Relaxed structures from a DFT study of these cases:
- the etch step (*Ge)2(*GeF)SiF + F2(g) → (*Ge)2SiF2 + *GeF2 (F2 breaking the Si-Ge dimer bond) on Si0.5Ge0.5(100)-(2×1), with one F on each dimer atom
- the etch step F2(g) → F (on a further Ge and a further Si) + F (on the site's own Si), with the surface's Ge-Si parted (the first reaction of F2 near the Si-Ge dimer bond of (*Ge)2(*GeF)SiF) on Si0.5Ge0.5(100)-(2×1), with one F on each dimer atom

They can include metastable forms and reference structures, such as a clean host or a free molecule. Learned potentials proposed many of the starting structures, and made any amorphous part.

A slab (F8Ge28H16Si28), relaxed in r2SCAN+rVV10 with the first 32 atoms held:
80
Lattice="11.0667 0 0 0 11.0667 0 0 0 27.5" pbc="T T F"
H 3.598 0.842 6.015
H 9.121 0.841 6.005
H 4.704 1.916 6.021
H 10.257 1.954 6.036
H 0.807 3.582 6.037
H 6.372 3.599 6.017
H 1.93 4.685 6.029
H 7.483 4.721 6.046
H 9.133 6.326 6.044
H 3.584 6.371 6
H 4.724 7.489 6.036
H 10.237 7.505 6.044
H 0.831 9.102 6.049
H 6.342 9.119 6.042
H 1.928 10.234 6.017
H 7.467 10.225 6.018
Ge 2.767 0 6.959
Ge 8.3 0 6.959
Si 0 2.767 6.959
Ge 5.533 2.767 6.959
Ge 2.767 5.533 6.959
Si 8.3 5.533 6.959
Si 0 8.3 6.959
Si 5.533 8.3 6.959
Si 1.383 1.383 8.343
Ge 6.917 1.383 8.343
Si 4.15 4.15 8.343
Ge 9.683 4.15 8.343
Si 1.383 6.917 8.343
Si 6.917 6.917 8.343
Ge 4.15 9.683 8.343
Ge 9.683 9.683 8.343
Si 2.727 2.806 9.672
Si 0.047 5.518 9.704
Ge 5.538 5.527 9.724
Ge 2.75 8.28 9.74
Si 8.261 8.302 9.686
Si 5.545 11.053 9.715
Ge 0.002 0.04 9.763
Ge 8.328 2.743 9.785
Ge 4.117 1.39 10.998
Ge 9.663 6.904 11
Si 1.369 4.129 11.119
Si 6.935 4.158 11.076
Si 1.397 9.696 11.07
Si 9.712 1.399 11.214
Ge 4.16 6.918 11.205
Ge 6.908 9.668 11.152
Ge 5.535 2.775 12.401
Si 8.282 5.54 12.38
Ge 11.055 8.321 12.397
Si 2.768 11.057 12.376
Si 0.034 2.768 12.551
Ge 2.729 5.49 12.593
Si 5.538 8.305 12.61
Ge 8.337 11.062 12.613
Si 1.424 1.303 13.814
Si 6.96 6.854 13.838
Si 4.113 9.76 13.832
Ge 9.666 4.224 13.857
Ge 1.305 6.95 13.945
Si 9.764 9.644 13.918
Ge 6.841 1.4 13.951
Ge 4.208 4.112 13.965
Si 5.01 0.43 15.126
Ge 3.265 2.168 15.1
Ge 7.765 3.334 15.113
Si 6.044 5.106 15.124
Si 10.543 6.028 15.149
Ge 8.807 7.774 15.078
Ge 2.254 8.889 15.076
Si 0.488 10.618 15.081
F 5.367 0.001 16.617
F 5.695 5.535 16.617
F 10.883 5.617 16.648
F 0.135 11.046 16.574
F 2.764 2.545 16.726
F 8.228 2.96 16.749
F 8.308 8.196 16.694
F 2.718 8.515 16.713

A slab (F10Ge28H16Si28), relaxed in r2SCAN+rVV10 with the first 32 atoms held:
82
Lattice="11.0667 0 0 0 11.0667 0 0 0 27.5" pbc="T T F"
H 3.598 0.842 6.015
H 9.121 0.841 6.005
H 4.704 1.916 6.021
H 10.257 1.954 6.036
H 0.807 3.582 6.037
H 6.372 3.599 6.017
H 1.93 4.685 6.029
H 7.483 4.721 6.046
H 9.133 6.326 6.044
H 3.584 6.371 6
H 4.724 7.489 6.036
H 10.237 7.505 6.044
H 0.831 9.102 6.049
H 6.342 9.119 6.042
H 1.928 10.234 6.017
H 7.467 10.225 6.018
Ge 2.767 0 6.959
Ge 8.3 0 6.959
Si 0 2.767 6.959
Ge 5.533 2.767 6.959
Ge 2.767 5.533 6.959
Si 8.3 5.533 6.959
Si 0 8.3 6.959
Si 5.533 8.3 6.959
Si 1.383 1.383 8.343
Ge 6.917 1.383 8.343
Si 4.15 4.15 8.343
Ge 9.683 4.15 8.343
Si 1.383 6.917 8.343
Si 6.917 6.917 8.343
Ge 4.15 9.683 8.343
Ge 9.683 9.683 8.343
Si 2.722 2.806 9.673
Si 0.045 5.516 9.704
Ge 5.54 5.527 9.722
Ge 2.749 8.284 9.741
Si 8.262 8.299 9.686
Si 5.543 11.053 9.714
Ge 0.004 0.041 9.764
Ge 8.334 2.742 9.785
Ge 4.109 1.387 10.995
Ge 9.663 6.9 11.003
Si 1.359 4.124 11.123
Si 6.943 4.161 11.071
Si 1.398 9.701 11.076
Ge 6.91 9.669 11.147
Si 9.723 1.403 11.218
Ge 4.158 6.916 11.201
Ge 5.537 2.775 12.379
Si 8.287 5.535 12.39
Ge 11.056 8.321 12.396
Si 2.763 11.065 12.39
Si 0.034 2.768 12.579
Ge 2.72 5.49 12.583
Si 5.539 8.305 12.599
Ge 8.347 11.061 12.603
Si 6.959 6.861 13.831
Si 4.116 9.752 13.825
Si 1.428 1.306 13.855
Ge 6.845 1.398 13.923
Ge 4.205 4.112 13.935
Ge 9.658 4.22 13.892
Ge 1.301 6.945 13.942
Si 9.768 9.646 13.916
Si 5.035 0.414 15.105
Ge 3.316 2.161 15.089
Ge 7.717 3.341 15.1
Si 6.02 5.12 15.102
Ge 8.801 7.782 15.075
Ge 2.261 8.878 15.073
Si 0.491 10.603 15.097
Si 10.539 6.039 15.161
F 5.668 5.542 16.596
F 0.134 10.981 16.602
F 5.397 11.061 16.597
F 10.885 5.672 16.67
F 8.298 8.211 16.688
F 2.731 8.5 16.708
F 2.993 2.557 16.762
F 0.686 2.773 16.789
F 10.333 2.771 16.817
F 8.011 2.955 16.781
